Relaxed surfaces of LuZrCo2Si2 (P21/m)

Miller indices refer to the conventional cell with roughly a = 6.6 Å, b = 4.0 Å, c = 6.9 Å, beta = 90.2°. A slab's termination, or an adsorbate's site, needn't be the most stable one. Unless it was free, the lattice is the bulk crystal's, which may come from another functional.

A (101) slab (12 Co, 6 Lu, 12 Si and 6 Zr atoms, net moment 2.5 μB), relaxed in r2SCAN:
36
Lattice="4.0263 0 0 0 9.5668 0 0 0 27.7725" pbc="T T F"
Lu 1.007 6.368 7.6
Si 1.007 9.276 7.703
Zr 3.02 1.78 7.857
Co 3.02 4.605 8.371
Si 1.007 3.598 8.573
Co 3.02 8.77 8.695
Co 1.007 1.275 9.458
Si 3.02 6.503 9.614
Co 1.007 5.441 10.215
Zr 1.007 8.21 10.496
Si 3.02 0.606 10.554
Lu 3.02 3.514 10.671
Lu 1.007 1.473 12.389
Si 1.007 4.393 12.436
Zr 3.02 6.358 12.487
Co 3.02 9.168 12.795
Si 1.007 8.102 13.372
Co 3.02 3.754 13.497
Co 1.007 5.813 14.275
Si 3.02 1.464 14.401
Co 1.007 0.398 14.978
Zr 1.007 3.209 15.285
Si 3.02 5.174 15.337
Lu 3.02 8.093 15.384
Lu 1.007 6.053 17.101
Si 1.007 8.961 17.218
Zr 3.02 1.357 17.276
Co 3.02 4.126 17.557
Si 1.007 3.064 18.158
Co 3.02 8.292 18.314
Co 1.007 0.797 19.077
Si 3.02 5.968 19.2
Co 1.007 4.962 19.401
Zr 1.007 7.787 19.915
Si 3.02 0.291 20.07
Lu 3.02 3.199 20.173

A (10-1) slab (12 Co, 6 Lu, 12 Si and 6 Zr atoms, net moment 0.6 μB), relaxed in r2SCAN:
36
Lattice="4.0263 0 0 0 9.5524 0 0 0 27.8038" pbc="T T F"
Lu 3.02 8.036 7.674
Si 1.007 0.587 7.789
Zr 1.007 3.386 7.762
Co 3.02 5.121 8.25
Si 1.007 6.242 8.57
Co 3.02 1.076 8.733
Co 1.007 8.497 9.535
Si 3.02 3.319 9.612
Co 1.007 4.429 10.157
Lu 1.007 1.585 10.594
Zr 3.02 6.247 10.63
Si 3.02 9.112 10.581
Si 1.007 5.467 12.409
Zr 1.007 8.342 12.372
Lu 3.02 3.467 12.524
Co 3.02 0.603 12.846
Co 3.02 6.094 13.431
Si 1.007 1.686 13.464
Si 3.02 8.38 14.339
Co 1.007 3.971 14.373
Co 1.007 9.462 14.958
Lu 1.007 6.598 15.28
Zr 3.02 1.723 15.432
Si 3.02 4.598 15.395
Si 1.007 0.953 17.223
Zr 1.007 3.818 17.174
Lu 3.02 8.481 17.21
Co 3.02 5.637 17.647
Si 1.007 6.746 18.192
Co 3.02 1.568 18.269
Co 1.007 8.989 19.07
Si 3.02 3.823 19.234
Co 1.007 4.944 19.554
Zr 3.02 6.679 20.041
Si 3.02 9.478 20.015
Lu 1.007 2.03 20.13

A (100) slab (8 Co, 4 Lu, 8 Si and 4 Zr atoms, net moment 0.9 μB), relaxed in r2SCAN:
24
Lattice="4.0263 0 0 0 6.9384 0 0 0 28.256" pbc="T T F"
Lu 3.02 5.116 7.786
Si 3.02 0.748 8.906
Co 1.007 6.412 8.962
Si 1.007 4.1 9.498
Co 3.02 2.988 9.884
Zr 1.007 1.41 10.669
Zr 3.02 5.544 10.929
Co 1.007 3.923 11.86
Si 3.02 2.736 12.178
Si 1.007 6.249 12.748
Co 3.02 0.445 13.065
Lu 1.007 2.101 14.066
Lu 3.02 4.837 14.19
Co 1.007 6.493 15.191
Si 3.02 0.69 15.508
Si 1.007 4.203 16.078
Co 3.02 3.015 16.396
Zr 1.007 1.395 17.327
Zr 3.02 5.529 17.587
Co 1.007 3.951 18.372
Si 3.02 2.839 18.758
Co 3.02 0.527 19.294
Si 1.007 6.19 19.35
Lu 1.007 1.823 20.47

A (20-1) slab (16 Co, 8 Lu, 16 Si and 8 Zr atoms, net moment 0.5 μB), relaxed in r2SCAN:
48
Lattice="4.0263 0 0 0 15.3472 0 0 0 26.3499" pbc="T T F"
Si 1.007 5.564 7.701
Zr 1.007 2.737 7.928
Co 3.02 4.515 7.894
Lu 1.007 10.826 8.06
Co 1.007 7.898 8.357
Si 3.02 9.05 8.741
Si 1.007 0.135 8.831
Lu 3.02 13.48 9.254
Co 3.02 0.89 9.565
Zr 3.02 6.363 9.638
Si 3.02 3.265 9.73
Co 1.007 4.458 9.879
Co 3.02 10.829 10.479
Zr 1.007 8.898 10.696
Si 1.007 12.043 10.678
Co 1.007 14.479 10.994
Lu 1.007 1.945 11.189
Si 1.007 6.182 11.628
Si 3.02 0.026 11.8
Lu 3.02 4.348 12.398
Co 3.02 7.127 12.388
Si 3.02 9.603 12.484
Zr 3.02 12.654 12.575
Co 1.007 10.821 12.703
Co 3.02 1.717 13.646
Zr 1.007 15.232 13.775
Si 1.007 2.936 13.866
Co 1.007 5.412 13.962
Lu 1.007 8.19 13.952
Si 1.007 12.512 14.55
Si 3.02 6.356 14.722
Lu 3.02 10.593 15.16
Co 3.02 13.406 15.356
Si 3.02 0.495 15.672
Zr 3.02 3.641 15.654
Co 1.007 1.709 15.871
Co 3.02 8.081 16.47
Si 1.007 9.274 16.62
Zr 1.007 6.176 16.712
Co 1.007 11.648 16.785
Lu 1.007 14.406 17.096
Si 3.02 12.403 17.519
Si 1.007 3.489 17.609
Co 3.02 4.641 17.992
Lu 3.02 1.712 18.29
Zr 3.02 9.801 18.422
Co 1.007 8.023 18.456
Si 3.02 6.974 18.649
